Relaxed crystal structures

Sc2Pd3 (Cmcm), relaxed in r2SCAN:
{"group": "Cmcm", "cell": {"a": 15.012, "b": 4.8, "c": 4.752}, "sites": [["Sc", "8g", 0.1086, 0.2352, 0.25], ["Pd", "4c", 0, 0.7325, 0.25], ["Pd", "8g", 0.1972, 0.7169, 0.25]]}

ScIr3B (Pm-3m), relaxed in PBEsol:
{"group": "Pm-3m", "cell": {"a": 4.1}, "sites": [["Sc", "1a", 0, 0, 0], ["Ir", "3c", 0, 0.5, 0.5], ["B", "1b", 0.5, 0.5, 0.5]]}

Sc11Ir4 (Fm-3m), relaxed in r2SCAN:
{"group": "Fm-3m", "cell": {"a": 13.35}, "sites": [["Sc", "24e", 0.1978, 0, 0], ["Sc", "32f", 0.1566, 0.1566, 0.1566], ["Sc", "32f", 0.3827, 0.3827, 0.3827], ["Ir", "4a", 0, 0, 0], ["Ir", "4b", 0.5, 0.5, 0.5], ["Ir", "24d", 0, 0.25, 0.25]]}

NdScSb (I4/mmm), relaxed in r2SCAN:
{"group": "I4/mmm", "cell": {"a": 4.473, "c": 16.529}, "sites": [["Nd", "4e", 0, 0, 0.1751], ["Sc", "4c", 0, 0.5, 0], ["Sb", "4e", 0, 0, 0.3736]]}
